Relaxed structures from a DFT study of atomic Cl adsorbed on Si0.5Ge0.5(100), with OH on each dimer's Si and H on its Ge, on alternate sides of the row

They can include metastable forms and reference structures, such as a clean host or a free molecule. Learned potentials proposed many of the starting structures, and made any amorphous part.

A slab (ClGe28H24O4Si28, net moment 1 μB), relaxed in r2SCAN+rVV10 with the first 32 atoms held:
85
Lattice="11.0667 0 0 0 11.0667 0 0 0 28" pbc="T T F"
H 3.598 0.842 5.015
H 9.121 0.841 5.006
H 4.704 1.916 5.021
H 10.257 1.954 5.036
H 0.807 3.582 5.037
H 6.372 3.599 5.017
H 1.93 4.685 5.029
H 7.483 4.721 5.046
H 9.133 6.326 5.044
H 3.584 6.371 5
H 4.724 7.489 5.036
H 10.237 7.505 5.044
H 0.831 9.102 5.049
H 6.342 9.119 5.042
H 1.928 10.234 5.017
H 7.467 10.225 5.018
Ge 2.767 0 5.959
Ge 8.3 0 5.959
Si 0 2.767 5.959
Ge 5.533 2.767 5.959
Ge 2.767 5.533 5.959
Si 8.3 5.533 5.959
Si 0 8.3 5.959
Si 5.533 8.3 5.959
Si 1.383 1.383 7.343
Ge 6.917 1.383 7.343
Si 4.15 4.15 7.343
Ge 9.683 4.15 7.343
Si 1.383 6.917 7.343
Si 6.917 6.917 7.343
Ge 4.15 9.683 7.343
Ge 9.683 9.683 7.343
Si 2.726 2.806 8.676
Si 0.052 5.513 8.704
Ge 5.548 5.524 8.723
Ge 2.734 8.282 8.74
Si 8.254 8.307 8.689
Si 5.548 11.049 8.715
Ge 0.008 0.028 8.758
Ge 8.325 2.762 8.785
Ge 4.119 1.386 9.993
Ge 9.664 6.901 9.985
Si 1.373 4.131 10.134
Si 6.951 4.183 10.104
Si 1.374 9.677 10.095
Si 9.726 1.41 10.177
Ge 4.148 6.907 10.181
Ge 6.903 9.669 10.168
Ge 5.538 2.779 11.385
Si 8.322 5.573 11.415
Ge 11.014 8.289 11.425
Si 2.774 11.039 11.362
Si 0.047 2.738 11.545
Ge 8.358 0.032 11.582
Ge 2.747 5.49 11.607
Si 5.51 8.28 11.595
Si 1.466 1.285 12.812
Ge 9.652 4.168 12.847
Si 6.947 6.861 12.836
Si 4.086 9.735 12.828
Ge 6.848 1.419 12.925
Ge 1.319 6.973 12.946
Si 9.751 9.665 12.903
Ge 4.219 4.075 12.974
Si 5.023 0.404 14.087
Ge 3.303 2.123 14.12
Si 6.053 5.086 14.134
Ge 2.258 8.89 14.137
Si 0.489 10.62 14.083
Ge 7.77 3.315 14.158
Si 10.961 5.574 14.241
Ge 8.143 8.447 14.156
H 7.106 9.47 14.68
O 9.905 6.338 15.254
Cl 1.12 4.439 15.481
O 0.013 0.004 15.607
H 2.95 2.341 15.6
H 8.185 2.973 15.602
H 2.657 8.549 15.582
O 5.32 10.973 15.643
O 5.602 5.519 15.668
H 10.274 6.952 15.897
H 0.554 0.668 16.044
H 6.201 6.104 16.14
H 5.79 0.524 16.21

A slab (ClGe28H24O4Si28, net moment 1 μB), relaxed in r2SCAN+rVV10 with the first 32 atoms held:
85
Lattice="11.0667 0 0 0 11.0667 0 0 0 28" pbc="T T F"
H 3.598 0.842 5.015
H 9.121 0.841 5.006
H 4.704 1.916 5.021
H 10.257 1.954 5.036
H 0.807 3.582 5.037
H 6.372 3.599 5.017
H 1.93 4.685 5.029
H 7.483 4.721 5.046
H 9.133 6.326 5.044
H 3.584 6.371 5
H 4.724 7.489 5.036
H 10.237 7.505 5.044
H 0.831 9.102 5.049
H 6.342 9.119 5.042
H 1.928 10.234 5.017
H 7.467 10.225 5.018
Ge 2.767 0 5.959
Ge 8.3 0 5.959
Si 0 2.767 5.959
Ge 5.533 2.767 5.959
Ge 2.767 5.533 5.959
Si 8.3 5.533 5.959
Si 0 8.3 5.959
Si 5.533 8.3 5.959
Si 1.383 1.383 7.343
Ge 6.917 1.383 7.343
Si 4.15 4.15 7.343
Ge 9.683 4.15 7.343
Si 1.383 6.917 7.343
Si 6.917 6.917 7.343
Ge 4.15 9.683 7.343
Ge 9.683 9.683 7.343
Si 2.724 2.806 8.673
Si 0.047 5.518 8.71
Ge 5.536 5.534 8.717
Si 8.26 8.302 8.689
Si 5.55 11.049 8.72
Ge 0.003 0.038 8.761
Ge 8.336 2.734 8.79
Ge 2.749 8.278 8.751
Ge 4.117 1.388 9.996
Ge 9.673 6.918 10.008
Si 1.363 4.123 10.134
Si 6.932 4.16 10.066
Si 1.385 9.692 10.088
Si 9.714 1.38 10.234
Ge 4.171 6.923 10.225
Ge 6.921 9.678 10.17
Ge 5.547 2.767 11.374
Si 8.29 5.535 11.361
Ge 10.997 8.377 11.424
Si 2.772 11.054 11.372
Si 0.041 2.742 11.59
Ge 2.728 5.49 11.611
Si 5.556 8.316 11.647
Ge 8.344 11.057 11.674
Si 1.455 1.274 12.843
Ge 9.632 4.207 12.846
Si 6.998 6.839 12.836
Si 4.105 9.779 12.841
Ge 1.285 6.992 12.92
Ge 6.835 1.434 12.987
Ge 4.216 4.068 12.958
Si 9.732 9.655 13.087
Si 6.039 5.103 14.125
Si 10.539 5.998 14.146
Ge 2.303 8.864 14.137
Si 4.979 0.468 14.187
Ge 3.235 2.178 14.178
Ge 7.759 3.355 14.194
Ge 8.808 7.723 14.164
Si 0.558 10.579 14.174
Cl 8.384 11.009 15.266
H 2.794 2.562 15.592
H 8.18 3.046 15.632
O 10.906 5.416 15.646
O 5.512 5.569 15.621
H 8.356 7.965 15.61
H 2.728 8.478 15.561
O 5.346 0.034 15.72
O 0.32 10.996 15.74
H 10.443 0.08 15.941
H 6.307 10.967 15.856
H 6.111 6.083 16.17
H 0.21 6.019 16.296

A slab (Ge28H24O4Si28), relaxed in r2SCAN+rVV10 with the first 32 atoms held:
84
Lattice="11.0667 0 0 0 11.0667 0 0 0 28" pbc="T T F"
H 3.598 0.842 5.015
H 9.121 0.841 5.006
H 4.704 1.916 5.021
H 10.257 1.954 5.036
H 0.807 3.582 5.037
H 6.372 3.599 5.017
H 1.93 4.685 5.029
H 7.483 4.721 5.046
H 9.133 6.326 5.044
H 3.584 6.371 5
H 4.724 7.489 5.036
H 10.237 7.505 5.044
H 0.831 9.102 5.049
H 6.342 9.119 5.042
H 1.928 10.234 5.017
H 7.467 10.225 5.018
Ge 2.767 0 5.959
Ge 8.3 0 5.959
Si 0 2.767 5.959
Ge 5.533 2.767 5.959
Ge 2.767 5.533 5.959
Si 8.3 5.533 5.959
Si 0 8.3 5.959
Si 5.533 8.3 5.959
Si 1.383 1.383 7.343
Ge 6.917 1.383 7.343
Si 4.15 4.15 7.343
Ge 9.683 4.15 7.343
Si 1.383 6.917 7.343
Si 6.917 6.917 7.343
Ge 4.15 9.683 7.343
Ge 9.683 9.683 7.343
Si 2.723 2.808 8.674
Si 0.048 5.516 8.703
Ge 5.538 5.529 8.721
Ge 2.755 8.275 8.742
Si 8.256 8.305 8.688
Si 5.546 11.051 8.714
Ge 0.001 0.042 8.761
Ge 8.334 2.738 8.787
Ge 4.116 1.388 9.989
Ge 9.662 6.903 9.989
Si 1.366 4.132 10.13
Si 6.936 4.158 10.065
Si 1.399 9.698 10.059
Si 9.718 1.396 10.226
Ge 4.167 6.915 10.217
Ge 6.904 9.671 10.165
Ge 5.534 2.775 11.377
Si 8.284 5.538 11.362
Ge 11.052 8.325 11.371
Si 2.773 11.053 11.361
Si 0.037 2.766 11.571
Ge 2.73 5.492 11.609
Si 5.539 8.306 11.632
Ge 8.336 11.063 11.631
Si 1.451 1.29 12.813
Si 6.982 6.838 12.837
Si 4.092 9.768 12.841
Ge 6.831 1.431 12.944
Ge 9.636 4.226 12.855
Ge 1.296 6.984 12.927
Si 9.767 9.613 12.914
Ge 4.214 4.082 12.957
Si 4.989 0.459 14.131
Ge 3.248 2.175 14.143
Si 6.048 5.082 14.124
Si 10.541 6.027 14.135
Ge 8.803 7.77 14.108
Ge 2.26 8.889 14.116
Si 0.487 10.605 14.078
Ge 7.774 3.326 14.16
H 8.372 8.133 15.546
H 2.818 2.504 15.584
H 8.181 2.988 15.604
O 5.562 5.522 15.648
H 2.651 8.541 15.565
O 0.003 11.042 15.604
O 5.299 0.086 15.717
O 10.888 5.492 15.666
H 6.068 10.605 15.895
H 0.586 0.567 16.088
H 6.229 5.914 16.218
H 0.377 6.059 16.208
